Relaxed structures: I4/mmm RbAgO(110) on P4/nmm PrOI(001)

3 cells of RbAgO(110) on 7 of PrOI(001), with [001] along [110]; the film is strained by +1.0% and −3.9% in the plane and +1.4% along its normal. The learned potential PET-MAD placed the film on the substrate, for up to three pairs of terminations. DFT then relaxed up to 6 Å on each side of the interface, with the rest of the substrate held and the rest of the film rigid, and the same atoms of each slab alone.

The interface (36 Ag, 28 I, 64 O, 28 Pr and 36 Rb atoms), relaxed in r2SCAN+rVV10:
192
Lattice="4.1046 4.1046 0 -16.4186 12.3139 0 0 0 51.2" pbc="T T F"
I -2.05 4.103 6.562
I 2.054 4.103 6.562
I -10.259 8.208 6.562
I -6.155 8.208 6.562
I -2.05 8.208 6.562
I -14.364 12.312 6.562
I -10.259 12.312 6.562
Pr 0.004 2.047 8.499
Pr -4.101 6.152 8.499
Pr 0.004 6.152 8.499
Pr -12.31 10.256 8.499
Pr -8.206 10.256 8.499
Pr -4.101 10.256 8.499
Pr -12.31 14.361 8.499
O -2.05 2.049 9.707
O -4.1 4.103 9.708
O 0.004 4.103 9.708
O -6.154 6.154 9.707
O -2.05 6.154 9.707
O -8.205 8.208 9.708
O -4.1 8.208 9.708
O -10.259 10.258 9.707
O -6.154 10.259 9.707
O -16.414 12.313 9.708
O -12.31 12.313 9.708
O -8.205 12.313 9.708
O -14.363 14.363 9.707
O -10.259 14.363 9.707
Pr -2.052 4.105 10.925
Pr 2.052 4.105 10.925
Pr -10.262 8.209 10.925
Pr -6.157 8.209 10.925
Pr -2.052 8.209 10.925
Pr -14.366 12.314 10.925
Pr -10.262 12.314 10.925
I 0 2.052 12.803
I -8.209 6.157 12.803
I -4.105 6.157 12.803
I 0 6.157 12.803
I -12.314 10.262 12.803
I -8.209 10.262 12.803
I -12.314 14.366 12.803
I -2.052 4.105 15.925
I 2.052 4.105 15.925
I -10.262 8.209 15.925
I -6.157 8.209 15.925
I -2.052 8.209 15.925
I -14.366 12.314 15.925
I -10.262 12.314 15.925
Pr 0 2.052 17.803
Pr -8.209 6.157 17.803
Pr -4.105 6.157 17.803
Pr 0 6.157 17.803
Pr -12.314 10.262 17.803
Pr -8.209 10.262 17.803
Pr -12.314 14.366 17.803
O 0.002 0 18.987
O -2.052 2.054 18.987
O 2.053 2.052 18.991
O -4.104 4.106 18.992
O 0.002 4.105 18.987
O -6.157 6.157 18.991
O -2.052 6.159 18.987
O -8.21 8.208 18.992
O -4.105 8.211 18.989
O -10.263 10.26 18.991
O -6.158 10.261 18.995
O -12.314 12.313 18.99
O -8.21 12.312 18.995
O -10.26 14.365 18.988
Pr -2.049 4.107 20.169
Pr 2.055 4.108 20.169
Pr -10.262 8.21 20.175
Pr -6.157 8.207 20.171
Pr -2.053 8.208 20.172
Pr -14.368 12.313 20.171
Pr -10.265 12.314 20.171
I 0.009 2.064 22.067
I -4.095 6.158 22.081
I 0.015 6.165 22.068
I -12.326 10.26 22.079
I -8.222 10.251 22.095
I -4.105 10.253 22.08
I -12.316 14.371 22.078
Rb -1.224 1.207 25.549
Rb -7.717 7.895 25.513
Rb -3.881 8.135 25.502
Rb -10.693 10.882 25.519
Rb -10.458 14.712 25.504
Rb -0.975 5.055 25.552
Ag -7.142 11.452 25.746
O -3.096 3.058 25.789
O 0.887 3.191 25.788
Ag -4.485 4.537 25.751
O -5.865 6.025 25.777
O -5.717 10.008 25.779
O -12.572 12.727 25.778
O -8.581 12.881 25.78
Ag -14.055 14.113 25.75
Ag -3.064 3.078 27.839
Ag 0.914 3.231 27.838
Ag -5.887 6.018 27.829
Ag -5.743 9.969 27.829
Ag -12.589 12.697 27.829
Ag -8.613 12.864 27.831
O -3.045 3.109 29.891
O 0.948 3.253 29.891
Ag -4.47 4.553 29.886
O -5.894 5.995 29.883
O -5.779 9.949 29.883
Ag -7.205 11.39 29.882
O -12.617 12.686 29.883
O -8.63 12.833 29.885
Ag -14.043 14.126 29.886
Rb -1.131 1.231 30.084
Rb -0.962 5.134 30.085
Rb -7.803 7.87 30.085
Rb -3.868 8.072 30.084
Rb -10.709 10.809 30.084
Rb -10.539 14.711 30.085
Rb -3.015 3.085 32.712
Rb 0.923 3.283 32.714
Rb -5.918 6.02 32.714
Rb -5.751 9.926 32.712
Rb -12.592 12.662 32.712
Rb -8.654 12.861 32.714
O -1.097 1.217 32.92
O -0.992 5.157 32.918
Ag -2.412 6.608 32.927
O -7.833 7.894 32.918
O -3.833 8.058 32.92
Ag -9.253 9.345 32.927
O -10.674 10.794 32.92
Ag -16.094 12.081 32.927
O -10.57 14.735 32.918
Ag -1.115 1.231 34.97
Ag -0.978 5.14 34.971
Ag -7.819 7.876 34.971
Ag -3.852 8.072 34.97
Ag -10.693 10.809 34.97
Ag -10.555 14.717 34.971
O -1.099 1.213 37.021
O -0.989 5.163 37.022
Ag -2.413 6.609 37.013
O -7.83 7.899 37.022
O -3.836 8.055 37.021
Ag -9.254 9.345 37.013
O -10.677 10.791 37.021
Ag -16.095 12.081 37.013
O -10.566 14.74 37.022
Rb -3.014 3.082 37.229
Rb 0.921 3.283 37.228
Rb -5.92 6.02 37.228
Rb -5.751 9.923 37.229
Rb -12.592 12.659 37.229
Rb -8.657 12.861 37.228
Rb -1.129 1.231 39.858
Rb -0.962 5.137 39.855
Rb -7.804 7.873 39.855
Rb -3.865 8.072 39.858
Rb -10.706 10.809 39.858
Rb -10.54 14.714 39.855
O -3.045 3.105 40.062
O 0.956 3.269 40.063
Ag -4.465 4.556 40.07
O -5.885 6.005 40.063
O -5.781 9.946 40.062
Ag -7.201 11.397 40.07
O -12.622 12.682 40.062
O -8.622 12.847 40.063
Ag -14.042 14.133 40.07
Ag -3.006 3.093 42.114
Ag 0.929 3.296 42.114
Ag -5.912 6.033 42.114
Ag -5.742 9.934 42.114
Ag -12.584 12.67 42.114
Ag -8.648 12.874 42.114
O -3.01 3.128 44.161
O 0.951 3.268 44.163
Ag -4.451 4.566 44.175
O -5.89 6.005 44.163
O -5.747 9.97 44.161
Ag -7.188 11.407 44.175
O -12.588 12.706 44.161
O -8.627 12.846 44.163
Ag -14.029 14.143 44.175
Rb -1.168 1.275 44.538
Rb -0.903 5.109 44.537
Rb -7.744 7.846 44.537
Rb -3.904 8.116 44.538
Rb -10.745 10.853 44.538
Rb -10.48 14.687 44.537

The strained slab of I4/mmm RbAgO(110) alone (36 Ag, 36 O and 36 Rb atoms), relaxed in r2SCAN+rVV10:
108
Lattice="4.1046 4.1046 0 -16.4186 12.3139 0 0 0 33.6" pbc="T T F"
Rb -1.177 1.263 7.321
Rb -0.915 5.1 7.314
Rb -7.753 7.842 7.32
Rb -3.911 8.107 7.319
Rb -10.753 10.842 7.319
Rb -10.49 14.68 7.312
O -3.033 3.117 7.601
O 0.942 3.25 7.601
Ag -4.465 4.554 7.588
O -5.896 5.99 7.602
O -5.765 9.962 7.603
Ag -7.199 11.396 7.588
O -12.608 12.696 7.6
O -8.633 12.83 7.601
Ag -14.042 14.13 7.587
Ag -3.031 3.098 9.653
Ag 0.932 3.261 9.653
Ag -5.908 5.999 9.654
Ag -5.766 9.941 9.654
Ag -12.607 12.676 9.653
Ag -8.645 12.84 9.653
O -3.047 3.102 11.705
O 0.941 3.249 11.705
Ag -4.474 4.544 11.703
O -5.9 5.986 11.706
O -5.785 9.943 11.706
Ag -7.211 11.385 11.703
O -12.625 12.679 11.705
O -8.637 12.827 11.705
Ag -14.052 14.121 11.702
Rb -1.138 1.224 11.911
Rb -0.969 5.127 11.912
Rb -7.81 7.863 11.912
Rb -3.874 8.065 11.911
Rb -10.716 10.801 11.911
Rb -10.546 14.704 11.912
Rb -3.022 3.077 14.539
Rb 0.917 3.276 14.541
Rb -5.924 6.012 14.541
Rb -5.758 9.918 14.539
Rb -12.599 12.655 14.539
Rb -8.661 12.854 14.541
O -1.103 1.209 14.746
O -0.999 5.15 14.745
O -7.84 7.886 14.745
O -3.84 8.05 14.746
O -10.681 10.787 14.746
O -10.576 14.727 14.745
Ag -2.419 6.601 14.753
Ag -9.26 9.337 14.753
Ag -11.996 16.178 14.753
Ag -1.122 1.224 16.797
Ag -0.985 5.133 16.798
Ag -7.826 7.869 16.798
Ag -3.859 8.065 16.797
Ag -10.7 10.802 16.797
Ag -10.562 14.71 16.798
O -1.106 1.206 18.848
O -0.996 5.155 18.849
Ag -2.42 6.601 18.84
O -7.837 7.892 18.849
O -3.842 8.047 18.848
Ag -9.261 9.338 18.84
O -10.683 10.784 18.848
O -10.573 14.733 18.849
Ag -11.997 16.179 18.84
Rb -3.021 3.074 19.055
Rb 0.914 3.276 19.055
Rb -5.927 6.012 19.055
Rb -5.757 9.915 19.055
Rb -12.598 12.652 19.055
Rb -8.663 12.854 19.055
Rb -1.136 1.224 21.684
Rb -0.969 5.13 21.682
Rb -7.81 7.866 21.682
Rb -3.872 8.065 21.684
Rb -10.713 10.801 21.684
Rb -10.547 14.707 21.682
O -3.051 3.098 21.889
O 0.949 3.262 21.89
Ag -4.471 4.549 21.897
O -5.892 5.998 21.89
O -5.788 9.939 21.889
Ag -7.208 11.39 21.897
O -12.629 12.675 21.889
O -8.628 12.839 21.89
Ag -14.049 14.126 21.897
Ag -3.013 3.085 23.94
Ag 0.923 3.289 23.941
Ag -5.918 6.025 23.941
Ag -5.749 9.927 23.94
Ag -12.59 12.663 23.94
Ag -8.655 12.866 23.941
O -3.017 3.121 25.988
O 0.944 3.261 25.989
Ag -4.458 4.559 26.002
O -5.897 5.997 25.989
O -5.753 9.962 25.988
Ag -7.194 11.4 26.002
O -12.595 12.699 25.988
O -8.633 12.838 25.989
Ag -14.036 14.136 26.002
Rb -1.174 1.268 26.365
Rb -0.909 5.102 26.364
Rb -7.75 7.838 26.364
Rb -3.911 8.109 26.365
Rb -10.752 10.845 26.365
Rb -10.487 14.679 26.364
